Relaxed point defects in MgHg3S4 (I-42m)

Each is one defect in a periodic cell, named by the atoms that it adds and removes. Nearby atoms may have rearranged, and its site needn't be the most stable one. Unless it was free, the lattice is the bulk crystal's, which may come from another functional.

One S vacancy (Hg18Mg6S23, charge +2), relaxed in r2SCAN+rVV10:
47
Lattice="2.9149 -8.7446 -5.8259 2.9149 8.7446 -5.8259 8.7446 -2.9149 5.8259" pbc="T T T"
Hg 5.823 -2.944 -8.832
Hg 9.095 -0.332 -8.363
Hg 5.51 3.263 -8.381
S 4.307 -4.344 -7.267
S 7.283 -1.56 -7.228
S 4.314 1.451 -7.231
Hg 6.199 -5.476 -6.156
Mg 2.966 -2.891 -5.854
Mg 8.741 -2.917 -5.785
Hg 5.888 0.033 -5.764
Hg 11.646 -0.013 -5.75
Mg 8.73 2.896 -5.839
Hg 5.787 5.775 -5.736
S 4.32 -1.473 -4.45
S 13.137 -4.305 -4.389
S 10.109 -1.468 -4.406
S 7.384 1.503 -4.399
S 4.32 4.241 -4.399
S 7.362 -4.296 -4.333
Hg 2.878 0.02 -2.973
Hg 8.845 -5.857 -2.935
Hg 11.568 -2.889 -2.93
Hg 5.797 -2.809 -2.933
Hg 5.908 2.889 -2.897
Hg 8.753 0.025 -2.815
S 10.203 -10.206 -1.451
S 7.286 -7.194 -1.405
S 4.469 -4.373 -1.4
S 10.264 -4.431 -1.405
S 1.466 -1.455 -1.441
S 7.223 -1.399 -1.396
S 4.406 1.374 -1.434
S 10.304 1.444 -1.408
S 7.237 4.448 -1.397
Mg 11.323 5.489 -0.379
Hg 8.718 -2.943 -0.04
Mg 5.832 0.018 -0.004
Mg 11.638 -0.034 -0.009
Hg 8.728 2.894 -0.006
S 10.304 -7.242 1.355
S 7.221 -4.433 1.381
S 4.394 -1.391 1.37
S 10.226 -1.435 1.361
S 7.254 1.383 1.391
Hg 8.744 -5.825 2.831
Hg 5.816 -2.943 2.855
Hg 8.773 -0.045 2.86

One S vacancy (Hg18Mg6S23, charge -2), loosely relaxed in r2SCAN+rVV10:
47
Lattice="2.9149 -8.7446 -5.8259 2.9149 8.7446 -5.8259 8.7446 -2.9149 5.8259" pbc="T T T"
Hg 5.769 1.847 -9.766
Hg 5.911 -2.931 -8.486
S 7.481 -1.23 -7.449
S 4.364 1.627 -7.219
S 4.465 -4.468 -7.01
Mg 8.76 -2.723 -5.948
Hg 5.835 0.039 -5.909
Mg 14.342 -3.009 -5.814
Mg 2.975 -2.949 -5.756
Mg 2.908 2.932 -5.809
Hg 5.8 -6.136 -5.297
S 7.436 -4.147 -4.47
S 4.401 -1.491 -4.399
S 10.224 -1.474 -4.441
S 7.372 1.532 -4.416
S 4.284 4.362 -4.389
S 13.101 -4.469 -4.307
Hg 5.752 -8.106 -3.454
Hg 8.68 -5.714 -2.888
Hg 2.983 -0.016 -2.854
Hg 8.767 -0.019 -2.923
Hg 5.798 2.902 -2.931
Hg 5.799 -3.05 -2.81
Hg 11.721 -2.835 -2.819
S 4.306 -4.637 -1.598
S 10.173 -10.228 -1.425
S 7.236 -7.202 -1.395
S 10.322 -4.445 -1.364
S 7.271 -1.434 -1.395
S 4.459 1.427 -1.374
S 10.23 1.437 -1.387
S 7.217 4.459 -1.421
S 1.383 -1.346 -1.317
Hg 3.001 -3.099 -0.133
Mg 5.8 -5.768 -0.049
Mg 5.831 -0.045 -0.001
Hg 8.631 2.887 0.047
Hg 8.813 -8.526 0.095
Hg 8.783 -2.949 0.057
S 4.287 -1.395 1.315
S 7.192 -4.4 1.436
S 10.271 -1.397 1.458
S 7.185 1.358 1.498
S 10.378 -7.21 1.564
Hg 5.715 -2.782 2.848
Hg 8.781 -5.803 2.916
Hg 8.818 0.043 3.022

One S vacancy (Hg18Mg6S23, charge -1, atomic moments summing to 0.6 μB), loosely relaxed in r2SCAN+rVV10:
47
Lattice="2.9149 -8.7446 -5.8259 2.9149 8.7446 -5.8259 8.7446 -2.9149 5.8259" pbc="T T T"
Hg 5.902 -2.954 -8.533
S 7.454 -1.275 -7.418
S 4.428 1.607 -7.317
S 4.463 -4.474 -7.04
Mg 8.71 -2.797 -5.922
Hg 5.815 0.018 -5.888
Mg 2.967 2.919 -5.868
Mg 2.969 -2.967 -5.792
Mg 14.427 -2.931 -5.799
Hg 5.735 -6.185 -5.338
S 7.35 -4.242 -4.471
S 4.378 -1.509 -4.41
S 10.158 -1.496 -4.438
S 7.324 1.541 -4.407
S 4.301 4.338 -4.397
S 13.177 -4.371 -4.311
Hg 3.136 -6.564 -3.687
Hg 5.649 -8.233 -3.378
Hg 8.726 -5.727 -2.906
Hg 2.959 -0.028 -2.888
Hg 8.731 0.007 -2.927
Hg 5.775 2.9 -2.867
Hg 5.802 -3.021 -2.802
Hg 11.676 -2.832 -2.841
S 4.283 -4.605 -1.583
S 7.181 -7.188 -1.458
S 10.224 -10.199 -1.397
S 10.311 -4.436 -1.369
S 7.249 -1.424 -1.388
S 10.249 1.421 -1.402
S 7.228 4.445 -1.397
S 1.387 -1.349 -1.33
S 4.397 1.409 -1.333
Hg 2.983 -3.048 -0.091
Hg 8.697 -8.594 0.021
Mg 5.776 -5.769 -0.039
Mg 5.834 -0.024 0.025
Hg 8.732 2.927 0.046
Hg 8.768 -2.928 0.061
S 7.206 -4.414 1.44
S 4.301 -1.368 1.378
S 10.307 -1.39 1.41
S 10.339 -7.288 1.475
S 7.236 1.392 1.465
Hg 8.802 -5.845 2.912
Hg 5.752 -2.822 2.894
Hg 8.841 0.046 2.966

One interstitial S atom (Hg18Mg6S25, charge -2), loosely relaxed in r2SCAN+rVV10:
49
Lattice="2.9149 -8.7446 -5.8259 2.9149 8.7446 -5.8259 8.7446 -2.9149 5.8259" pbc="T T T"
Hg 5.853 -3.077 -8.604
Hg 9.034 -0.071 -8.493
S 4.347 1.53 -7.264
S 4.208 -4.426 -7.238
S 7.393 -1.583 -7.176
Hg 5.843 -0.004 -5.871
Mg 8.78 -3.006 -5.775
Hg 6.035 5.576 -5.782
Hg 5.815 -5.905 -5.739
S 4.271 -1.492 -4.512
S 7.387 1.48 -4.481
S 7.335 -4.344 -4.377
S 10.204 -1.556 -4.426
S 4.313 4.261 -4.432
S 13.464 -4.281 -4.266
S 4.429 -7.119 -4.017
Hg 2.719 -5.613 -3.01
Hg 5.827 -2.867 -3.036
Hg 2.749 -0.058 -2.954
Hg 8.957 -5.924 -2.902
Hg 11.686 -3.003 -2.894
Hg 8.791 -0.049 -2.925
Hg 5.916 2.892 -2.934
Hg 8.464 6.057 -2.689
S 1.413 -1.669 -1.576
S 4.297 1.491 -1.593
S 4.514 -4.481 -1.482
S 7.064 -1.259 -1.502
S 10.321 1.406 -1.503
S 7.301 4.412 -1.43
S 7.528 -7.354 -1.265
S 10.157 -4.308 -1.347
S 10.687 -10.736 -0.931
Mg 5.896 -5.963 -0.136
Mg 11.592 -5.806 -0.076
Mg 11.655 -0.021 -0.051
Hg 9.168 -9.066 0.013
Mg 5.595 0.111 -0.007
Hg 8.45 -2.703 0.09
Hg 9.144 3 0.113
Mg 0.789 -0.193 0.333
S 3.349 -0.847 0.801
S 7.105 1.894 0.909
S 6.955 -4.343 1.271
S 10.209 -1.378 1.339
S 10.107 -7.087 1.351
S 6.384 -0.737 2.12
Hg 8.475 -5.536 2.744
Hg 8.616 -0.24 3.123

One interstitial S atom (Hg18Mg6S25, charge -1, atomic moments summing to 0.7 μB), relaxed in r2SCAN+rVV10:
49
Lattice="2.9149 -8.7446 -5.8259 2.9149 8.7446 -5.8259 8.7446 -2.9149 5.8259" pbc="T T T"
Hg 5.906 -3.036 -8.646
Hg 8.99 -0.022 -8.512
S 4.324 1.514 -7.267
S 4.305 -4.368 -7.184
S 7.377 -1.544 -7.188
Hg 5.831 0.007 -5.857
Mg 8.778 -2.967 -5.811
Hg 6.041 5.515 -5.796
Hg 5.825 -5.975 -5.73
S 4.262 -1.481 -4.513
S 7.371 1.488 -4.463
S 7.31 -4.314 -4.437
S 10.193 -1.556 -4.425
S 4.319 4.242 -4.43
S 13.366 -4.369 -4.335
S 4.36 -7.186 -4.097
Hg 5.796 -2.853 -3.054
Hg 2.708 -5.659 -2.985
Hg 11.717 -2.999 -2.939
Hg 2.774 -0.076 -2.915
Hg 8.768 -0.051 -2.939
Hg 5.927 2.909 -2.908
Hg 8.749 -5.77 -2.836
Hg 8.808 6.045 -2.628
S 1.416 -1.693 -1.572
S 4.316 1.476 -1.594
S 4.522 -4.51 -1.525
S 7.089 -1.319 -1.504
S 10.285 1.391 -1.495
S 10.192 -4.312 -1.369
S 7.324 4.46 -1.443
S 7.465 -7.321 -1.252
S 10.663 -10.638 -0.919
Mg 5.863 -5.92 -0.081
Mg 11.596 -5.811 -0.063
Mg 5.548 -0.014 -0.072
Hg 9.072 -8.996 0.043
Hg 8.571 -2.718 0.033
Mg 11.652 -0.022 -0.047
Hg 8.978 2.906 0.062
Mg 0.714 -0.297 0.315
S 3.415 -0.927 0.844
S 6.89 1.837 0.984
S 6.984 -4.277 1.29
S 10.119 -7.093 1.368
S 10.25 -1.392 1.366
S 6.583 -0.545 2.108
Hg 8.471 -5.58 2.749
Hg 8.815 -0.175 3.182

One interstitial Mg atom (Hg18Mg7S24, charge +2), loosely relaxed in r2SCAN+rVV10:
49
Lattice="2.9149 -8.7446 -5.8259 2.9149 8.7446 -5.8259 8.7446 -2.9149 5.8259" pbc="T T T"
Hg 5.847 -2.897 -8.763
Hg 8.48 0.002 -8.811
S 4.364 1.532 -7.252
S 4.358 -4.304 -7.235
S 7.325 -1.517 -7.228
Hg 5.883 -5.88 -5.902
Mg 8.764 -2.917 -5.877
Hg 5.779 5.711 -5.931
Hg 5.816 0.014 -5.815
Mg 2.951 2.903 -5.837
Hg 11.718 -0.032 -5.446
S 4.269 -7.274 -4.502
S 7.305 -4.301 -4.511
S 4.312 -1.53 -4.48
S 7.401 1.493 -4.488
S 13.165 -4.299 -4.413
S 10.134 -1.586 -4.383
S 4.331 4.321 -4.414
Hg 8.772 -5.569 -2.983
Hg 5.822 -2.888 -2.997
Hg 5.851 2.838 -3.013
Hg 8.72 5.515 -2.966
Hg 2.928 -0.086 -2.945
Hg 8.735 0.001 -2.937
Mg 8.766 -8.771 -2.837
Hg 3.005 -5.802 -2.837
Hg 11.697 -2.925 -2.839
Hg 11.7 2.905 -2.807
S 10.184 -10.201 -1.502
S 7.352 -7.342 -1.496
S 7.239 -1.432 -1.477
S 4.418 1.383 -1.499
S 4.538 -4.403 -1.389
S 10.253 -4.405 -1.38
S 1.424 -1.369 -1.354
S 10.247 1.36 -1.403
S 7.194 4.323 -1.396
Mg 5.927 -5.907 -0.07
Mg 5.827 -0.016 -0.143
Hg 8.864 2.969 -0.067
Mg 11.592 -11.622 -0.037
Mg 11.651 -5.851 -0.04
Hg 8.671 -2.89 -0.016
S 10.305 -1.489 1.332
S 7.317 -4.525 1.375
S 7.188 1.329 1.444
S 10.323 -7.193 1.48
S 4.492 -1.374 1.458
Hg 9.054 0.003 2.838

One interstitial Hg atom (Hg19Mg6S24, charge +2), loosely relaxed in r2SCAN+rVV10:
49
Lattice="2.9149 -8.7446 -5.8259 2.9149 8.7446 -5.8259 8.7446 -2.9149 5.8259" pbc="T T T"
Hg 5.973 -3.289 -8.63
S 7.294 -1.532 -7.339
S 4.28 -4.359 -7.17
S 4.474 1.472 -7.166
Mg 8.685 -2.879 -5.922
Mg 3.043 -8.726 -5.751
Hg 5.888 -5.806 -5.755
Mg 2.9 -2.938 -5.767
Hg 5.865 -0.165 -5.794
Hg 11.699 0.012 -5.768
Mg 3.017 2.783 -5.795
Hg 5.841 5.693 -5.832
S 10.286 -1.715 -4.494
S 7.469 1.356 -4.471
S 4.357 -7.257 -4.386
S 7.334 -4.226 -4.43
S 4.284 -1.515 -4.371
S 4.423 4.165 -4.397
S 13.394 -4.308 -4.223
Hg 8.802 -0.299 -3.082
Hg 5.873 2.523 -3.003
Hg 5.808 -8.675 -2.877
Hg 2.906 -5.792 -2.893
Hg 5.768 -2.895 -2.861
Hg 2.876 0.004 -2.897
Hg 8.626 -5.585 -2.815
Hg 11.754 -2.9 -2.704
S 10.474 1.176 -1.606
S 7.076 4.475 -1.637
S 7.329 -7.272 -1.431
S 4.478 -4.478 -1.39
S 7.245 -1.393 -1.396
S 4.388 1.393 -1.371
S 10.188 -10.421 -1.324
S 10.276 -4.418 -1.349
S 1.457 -1.431 -1.335
Mg 5.886 -5.906 -0.031
Hg 8.75 -2.888 0.027
Mg 5.733 -0.073 0.003
Hg 8.765 1.362 -0.007
Hg 8.777 4.316 -0.021
S 7.206 -4.427 1.38
S 4.276 -1.394 1.368
S 10.219 -7.222 1.469
S 10.218 -1.375 1.458
S 7.06 1.245 1.607
Hg 5.82 -2.778 2.701
Hg 8.816 -5.594 2.863
Hg 8.715 -0.145 3.165

S in place of one Mg atom (Hg18Mg5S25, charge +2), loosely relaxed in r2SCAN+rVV10:
48
Lattice="2.9149 -8.7446 -5.8259 2.9149 8.7446 -5.8259 8.7446 -2.9149 5.8259" pbc="T T T"
S 5.738 -0.107 -11.405
Hg 6.022 -2.986 -8.656
Hg 8.954 -0.317 -8.615
Hg 5.525 3.088 -8.611
S 4.275 -4.29 -7.326
S 4.316 1.49 -7.158
S 7.311 -1.468 -7.147
Hg 6.039 -5.572 -6.144
Mg 2.962 -2.878 -5.849
Mg 8.74 -2.915 -5.765
Mg 2.887 2.909 -5.754
Mg 8.73 2.891 -5.836
Hg 5.843 0.053 -5.666
S 3.981 -7.704 -4.475
S 7.303 -4.313 -4.394
S 13.275 -4.202 -4.387
S 4.288 -1.475 -4.396
S 10.14 -1.441 -4.438
S 7.384 1.527 -4.357
S 4.36 4.301 -4.412
Hg 8.763 -5.865 -2.984
Hg 5.815 -2.834 -2.919
Hg 2.808 -0.038 -2.853
Hg 5.858 2.895 -2.867
Hg 11.454 -2.71 -2.769
Hg 8.746 -0.003 -2.821
S 7.151 -7.187 -1.53
S 4.478 -4.529 -1.535
S 10.251 -4.462 -1.45
S 10.141 -10.105 -1.428
S 1.498 -1.568 -1.361
S 7.234 -1.418 -1.379
S 4.405 1.369 -1.414
S 10.332 1.416 -1.413
S 7.228 4.523 -1.44
Hg 8.711 2.917 -0.25
Hg 8.638 -8.624 -0.07
Hg 3.045 -3.082 -0.045
Hg 8.742 -2.967 -0.015
Mg 5.88 0.053 0.013
S 10.25 -7.213 1.318
S 4.457 -1.435 1.314
S 7.228 -4.452 1.39
S 10.234 -1.457 1.41
S 7.322 1.481 1.353
Hg 8.782 -5.779 2.873
Hg 5.931 -2.868 2.881
Hg 8.705 -0.062 2.851

S in place of one Mg atom (Hg18Mg5S25, charge +4), loosely relaxed in r2SCAN+rVV10:
48
Lattice="2.9149 -8.7446 -5.8259 2.9149 8.7446 -5.8259 8.7446 -2.9149 5.8259" pbc="T T T"
Hg 6.016 -2.93 -8.709
Hg 5.581 3.049 -8.593
Hg 8.851 -0.28 -8.546
S 4.279 -4.227 -7.285
S 4.363 1.422 -7.214
S 7.204 -1.437 -7.133
Hg 5.939 -5.604 -6.066
Mg 8.665 -2.89 -5.807
Mg 2.934 2.83 -5.83
Hg 11.428 0.3 -5.616
Hg 6.072 5.598 -5.572
Hg 5.753 0.038 -5.539
S 4.076 -7.599 -4.657
S 13.376 -4.153 -4.686
S 10.157 -1.497 -4.479
S 7.277 -4.309 -4.401
S 7.378 1.556 -4.382
S 4.302 4.275 -4.413
S 4.201 -1.496 -4.304
Hg 8.746 -5.767 -2.964
Hg 11.676 -2.787 -2.976
Hg 11.447 2.866 -3.001
Hg 8.713 5.542 -2.994
Hg 5.85 -2.834 -2.921
Hg 8.747 -0.024 -2.916
Hg 5.806 2.841 -2.872
Hg 2.892 0.074 -2.815
S 10.331 -4.403 -1.562
S 7.21 -7.204 -1.529
S 4.418 -4.413 -1.497
S 7.242 -1.379 -1.416
S 10.302 1.373 -1.39
S 7.185 4.453 -1.378
S 4.403 1.38 -1.317
S 10.502 -10.509 -1.181
S 1.183 -1.271 -1.133
Hg 8.829 -2.908 -0.21
Hg 8.578 2.741 -0.222
Mg 5.803 -5.832 -0.076
Mg 11.643 -5.736 -0.032
Mg 5.873 -0.015 0.041
S 7.302 -4.391 1.274
S 10.27 -7.156 1.398
S 10.257 -1.508 1.384
S 4.493 -1.425 1.472
S 7.247 1.407 1.455
Hg 9.011 0.137 2.696
S 8.751 -2.904 5.811

S in place of one Mg atom (Hg18Mg5S25, charge -2), relaxed in r2SCAN+rVV10:
48
Lattice="2.9149 -8.7446 -5.8259 2.9149 8.7446 -5.8259 8.7446 -2.9149 5.8259" pbc="T T T"
Hg 5.424 -2.983 -8.79
Hg 8.727 -0.332 -8.839
Hg 5.218 2.859 -8.734
S 7.272 -1.646 -7.308
S 4.365 -4.519 -7.144
S 4.117 1.362 -7.073
Hg 6.378 -5.855 -6.038
Mg 8.853 -2.843 -5.885
Hg 5.922 -0.026 -5.873
Mg 2.944 -3.025 -5.813
S 3.343 -7.164 -4.805
S 13.263 -4.272 -4.573
S 4.35 -1.556 -4.467
S 7.413 1.464 -4.475
S 7.517 -4.197 -4.409
S 10.237 -1.464 -4.45
S 4.229 4.363 -4.445
S 5.202 -6.86 -4.002
Hg 11.686 -3.079 -3.056
Hg 5.892 3.018 -3.14
Hg 8.711 -5.906 -2.894
Hg 5.726 -3.093 -2.933
Hg 2.796 -0.246 -2.9
Hg 8.78 -0.092 -2.885
Hg 11.5 3.218 -2.753
S 4.595 1.266 -1.694
S 4.252 -4.588 -1.527
S 7.227 -1.53 -1.472
S 7.225 4.378 -1.452
S 7.235 -7.321 -1.426
S 10.3 -4.507 -1.424
S 10.199 1.413 -1.405
S 10.188 -10.432 -1.32
S 1.244 -1.209 -1.231
Hg 2.728 -2.985 -0.324
Hg 8.909 -8.673 -0.089
Mg 5.814 -5.858 -0.122
Mg 5.861 -0.061 -0.08
Hg 8.769 -3.01 0
Mg 11.547 0.001 0.058
Hg 8.72 2.945 0.133
S 4.388 -1.546 1.17
S 7.091 -4.393 1.342
S 10.199 -1.463 1.444
S 7.221 1.306 1.417
S 10.033 -6.968 1.459
Hg 5.754 -2.753 2.903
Hg 8.626 -0.209 3.046

S in place of one Mg atom (Hg18Mg5S25, charge +1, atomic moments summing to 0.7 μB), relaxed in r2SCAN+rVV10:
48
Lattice="2.9149 -8.7446 -5.8259 2.9149 8.7446 -5.8259 8.7446 -2.9149 5.8259" pbc="T T T"
S 5.595 -0.203 -10.996
Hg 8.883 -0.287 -8.702
Hg 5.578 3.049 -8.693
Hg 6.025 -3.082 -8.55
S 4.275 -4.404 -7.256
S 7.375 -1.531 -7.106
S 4.313 1.546 -7.116
Hg 6.129 -5.6 -6.104
Mg 2.959 -2.927 -5.84
Hg 5.863 0.031 -5.756
Mg 2.911 3.001 -5.761
Mg 8.8 -2.922 -5.698
S 4.329 -1.502 -4.454
S 10.195 -1.423 -4.407
S 7.386 1.518 -4.399
S 4.402 4.369 -4.421
S 7.331 -4.317 -4.347
S 3.924 -7.746 -4.167
S 13.135 -4.331 -4.019
Hg 2.846 -0.015 -2.973
Hg 8.748 -5.909 -2.907
Hg 5.776 -2.849 -2.882
Hg 5.932 2.957 -2.918
Hg 8.799 0.062 -2.838
Hg 11.42 -2.694 -2.657
S 10.292 -10.249 -1.549
S 7.171 -7.281 -1.49
S 4.412 -4.488 -1.5
S 1.391 -1.384 -1.517
S 4.443 1.391 -1.498
S 10.216 -4.48 -1.383
S 7.248 -1.376 -1.428
S 10.36 1.499 -1.43
S 7.266 4.546 -1.421
Hg 8.784 -8.832 -0.219
Hg 2.858 -2.89 -0.224
Hg 8.769 2.972 -0.195
Mg 5.802 -5.869 -0.071
Hg 8.689 -2.931 0.002
Mg 5.868 0.068 -0.029
S 4.417 -1.422 1.238
S 10.215 -7.271 1.266
S 7.176 -4.457 1.332
S 10.249 -1.403 1.327
S 7.29 1.52 1.317
Hg 8.833 -5.743 2.762
Hg 5.883 -2.822 2.801
Hg 8.682 -0.041 2.769

S in place of one Mg atom (Hg18Mg5S25, charge +3, atomic moments summing to 0.7 μB), loosely relaxed in r2SCAN+rVV10:
48
Lattice="2.9149 -8.7446 -5.8259 2.9149 8.7446 -5.8259 8.7446 -2.9149 5.8259" pbc="T T T"
Hg 5.852 -2.838 -8.817
Hg 8.959 -0.384 -8.512
Hg 5.531 3.119 -8.537
S 4.319 -4.26 -7.248
S 7.232 -1.497 -7.18
S 4.303 1.454 -7.228
Hg 6.059 -5.611 -6.114
Mg 8.681 -2.9 -5.799
Hg 5.847 0.106 -5.692
Hg 5.921 5.716 -5.7
Hg 11.347 0.304 -5.549
S 4.082 -7.503 -4.742
S 13.073 -4.358 -4.45
S 7.327 -4.341 -4.383
S 4.3 -1.474 -4.441
S 10.133 -1.513 -4.422
S 7.392 1.562 -4.387
S 4.304 4.301 -4.395
Hg 5.824 -2.853 -2.988
Hg 8.685 5.481 -2.971
Hg 8.802 -5.795 -2.904
Hg 11.656 -2.916 -2.943
Hg 2.907 -0.032 -2.902
Hg 8.743 0 -2.871
Hg 5.825 2.891 -2.905
Hg 11.634 2.993 -2.853
S 7.182 -7.212 -1.515
S 4.419 -4.392 -1.49
S 10.246 -4.38 -1.429
S 7.198 -1.389 -1.442
S 4.424 1.353 -1.405
S 10.282 1.404 -1.417
S 10.496 -10.423 -1.282
S 1.455 -1.409 -1.338
S 7.187 4.406 -1.335
S 11.669 -11.497 -0.07
Mg 5.792 -5.815 -0.069
Hg 8.709 -2.851 -0.085
Mg 11.655 -5.766 -0.036
Mg 5.852 -0.006 0.017
Mg 11.66 -0.017 -0.005
Hg 8.677 2.788 -0.035
S 7.301 -4.461 1.326
S 10.249 -7.171 1.377
S 4.527 -1.472 1.444
S 10.28 -1.475 1.379
S 7.227 1.355 1.478
Hg 8.998 0.11 2.76

S in place of one Mg atom (Hg18Mg5S25, charge -1, atomic moments summing to 0.7 μB), relaxed in r2SCAN+rVV10:
48
Lattice="2.9149 -8.7446 -5.8259 2.9149 8.7446 -5.8259 8.7446 -2.9149 5.8259" pbc="T T T"
Hg 5.565 -2.888 -8.845
Hg 9.018 -0.371 -8.679
Hg 5.21 2.891 -8.734
S 7.287 -1.568 -7.308
S 4.323 -4.421 -7.23
S 4.096 1.368 -7.111
Hg 6.279 -5.693 -6.193
Mg 8.782 -2.861 -5.866
Hg 5.894 0.031 -5.877
Mg 2.931 -2.97 -5.841
S 3.443 -7.523 -4.575
S 13.213 -4.234 -4.576
S 4.344 -1.533 -4.487
S 7.389 1.474 -4.452
S 7.418 -4.242 -4.423
S 10.182 -1.493 -4.438
S 4.243 4.337 -4.43
S 5.245 -6.871 -4.013
Hg 5.883 2.986 -3.07
Hg 8.705 -5.923 -2.952
Hg 11.619 -3.122 -3.026
Hg 5.679 -3.041 -2.909
Hg 2.778 -0.246 -2.933
Hg 8.767 -0.076 -2.88
S 4.516 1.283 -1.641
S 4.23 -4.58 -1.53
S 7.19 -1.502 -1.477
S 7.241 -7.297 -1.39
S 10.219 -4.51 -1.423
S 10.206 1.414 -1.418
S 7.211 4.423 -1.449
S 10.301 -10.403 -1.303
S 1.25 -1.233 -1.257
Hg 2.719 -2.974 -0.271
Hg 8.867 -8.794 -0.077
Mg 5.761 -5.844 -0.105
Mg 5.833 -0.039 -0.068
Hg 8.732 -2.961 -0.015
Mg 11.544 0.004 0.054
Hg 8.733 2.968 0.056
S 4.446 -1.578 1.221
S 7.137 -4.44 1.334
S 10.073 -7.053 1.393
S 10.191 -1.459 1.428
S 7.225 1.341 1.379
Hg 5.888 -2.843 2.934
Hg 8.652 -5.592 3.044
Hg 8.617 -0.159 2.975

S in place of one Hg atom (Hg17Mg6S25, charge +2), loosely relaxed in r2SCAN+rVV10:
48
Lattice="2.9149 -8.7446 -5.8259 2.9149 8.7446 -5.8259 8.7446 -2.9149 5.8259" pbc="T T T"
Hg 5.751 -3.077 -8.707
S 5.876 2.65 -8.649
Hg 9.029 -0.251 -8.492
S 4.675 1.404 -7.385
S 4.161 -4.406 -7.267
S 7.332 -1.665 -7.244
Mg 3.094 2.908 -5.985
Hg 5.929 -5.47 -5.916
Mg 8.625 2.839 -5.899
Mg 8.783 -2.955 -5.761
Hg 6.119 -0.116 -5.659
Hg 5.348 6.052 -5.663
S 4.273 -1.401 -4.454
S 10.165 -1.376 -4.502
S 13.265 -4.379 -4.437
S 4.364 4.205 -4.371
S 7.414 -4.367 -4.275
S 7.397 1.499 -4.293
S 4.232 -7.285 -3.961
Hg 11.564 -3 -3.252
Hg 5.956 -2.684 -3.173
Hg 2.854 0.086 -2.905
Hg 8.933 -5.963 -2.775
Hg 5.885 2.84 -2.761
Hg 8.689 5.816 -2.826
Hg 8.822 -0.086 -2.75
S 4.078 -4.835 -1.704
S 10.293 -4.256 -1.489
S 10.188 -10.177 -1.409
S 7.257 -7.232 -1.376
S 7.134 -1.402 -1.382
S 1.25 -1.23 -1.44
S 10.371 1.426 -1.45
S 4.285 1.453 -1.323
S 7.276 4.375 -1.317
Mg 11.646 -5.707 -0.093
Hg 8.684 -2.945 0.018
Mg 5.729 0.024 0.015
Hg 8.833 2.817 0.009
Mg 11.584 -11.493 0.077
Hg 8.962 -8.524 0.148
S 10.35 -1.41 1.206
S 7.012 -4.332 1.272
S 4.353 -1.507 1.329
S 10.257 -6.907 1.411
S 7.244 1.363 1.375
Hg 8.576 -5.695 2.744
Hg 8.748 -0.208 2.738

S in place of one Hg atom (Hg17Mg6S25, charge +1, atomic moments summing to 0.7 μB), loosely relaxed in r2SCAN+rVV10:
48
Lattice="2.9149 -8.7446 -5.8259 2.9149 8.7446 -5.8259 8.7446 -2.9149 5.8259" pbc="T T T"
Hg 5.74 -2.92 -8.713
Hg 9.058 -0.362 -8.473
S 4.199 -4.333 -7.249
S 7.219 -1.486 -7.191
S 4.217 1.661 -7.239
Hg 6.029 -5.549 -6.096
Hg 5.641 0.181 -5.89
Mg 8.713 2.767 -5.91
Mg 8.718 -2.858 -5.833
Mg 2.927 -8.596 -5.747
Hg 5.42 5.998 -5.625
Hg 11.776 0.081 -5.511
S 4.254 -1.482 -4.468
S 7.419 -4.337 -4.403
S 13.19 -4.228 -4.383
S 10.122 -1.496 -4.408
S 7.344 1.419 -4.441
S 4.704 -7.282 -4.307
S 4.277 4.241 -4.339
Hg 5.939 -2.73 -3.157
S 3.508 -6.114 -3.093
Hg 8.779 -5.921 -2.876
Hg 2.896 0.027 -2.945
Hg 5.995 2.877 -2.923
Hg 11.551 2.878 -2.945
Hg 11.666 -2.819 -2.835
Hg 8.758 -0.055 -2.824
Hg 8.871 5.752 -2.835
S 4.465 -4.804 -1.896
S 10.226 -4.414 -1.454
S 4.417 1.414 -1.466
S 7.336 -7.341 -1.362
S 7.164 -1.461 -1.388
S 1.301 -1.297 -1.425
S 10.146 1.486 -1.362
S 7.203 4.476 -1.403
S 10.198 -10.195 -1.33
Mg 11.559 -5.817 0.004
Hg 8.719 -2.985 0.005
Mg 5.758 -0.012 -0.023
Mg 11.544 0.039 0.012
Hg 8.709 3.035 0.092
S 7.116 -4.467 1.315
S 4.433 -1.57 1.329
S 7.203 1.388 1.349
S 10.174 -1.429 1.393
S 10.304 -7.139 1.573
Hg 8.651 -0.06 2.867

Mg in place of one S atom (Hg18Mg7S23, charge +2), loosely relaxed in r2SCAN+rVV10:
48
Lattice="2.9149 -8.7446 -5.8259 2.9149 8.7446 -5.8259 8.7446 -2.9149 5.8259" pbc="T T T"
Hg 5.908 -3.104 -8.474
Hg 5.444 3.288 -8.436
S 7.475 -1.366 -7.518
S 4.291 1.447 -7.29
S 4.456 -4.625 -7.071
Hg 5.994 -0.011 -5.994
Mg 3.026 -3.044 -5.885
Mg 8.638 -2.894 -5.924
Hg 11.584 -0.113 -5.783
Mg 8.696 2.901 -5.711
Hg 5.443 -6.555 -5.602
Hg 5.569 5.94 -5.585
S 4.366 -1.482 -4.59
S 7.299 -4.373 -4.425
S 9.989 -1.479 -4.446
S 7.274 1.474 -4.378
S 4.277 4.207 -4.399
S 13.263 -4.43 -4.301
Hg 5.49 -8.432 -3.556
Hg 11.631 -2.857 -3.151
Hg 6.017 -2.441 -3.058
Mg 5.907 -5.633 -2.96
Hg 3.04 0.063 -3.04
Hg 8.993 -5.848 -2.858
Hg 8.751 0.131 -2.806
Hg 5.809 2.897 -2.825
Hg 8.588 5.91 -2.819
S 7.125 -7.169 -1.503
S 4.499 -4.378 -1.489
S 1.482 -1.413 -1.513
S 10.248 -10.217 -1.406
S 10.451 -4.436 -1.436
S 4.418 1.332 -1.374
S 10.312 1.459 -1.373
S 7.405 -1.462 -1.315
S 7.224 4.389 -1.338
Mg 11.39 5.494 -0.281
Hg 8.834 -3.184 0.036
Mg 5.85 -0.108 -0.036
Mg 11.616 -0.087 -0.02
Hg 8.749 2.905 0.097
S 10.188 -7.224 1.305
S 10.217 -1.48 1.372
S 4.37 -1.407 1.394
S 7.241 1.322 1.398
S 7.133 -4.357 1.464
Hg 8.673 -5.787 2.842
Hg 8.829 0.016 2.872
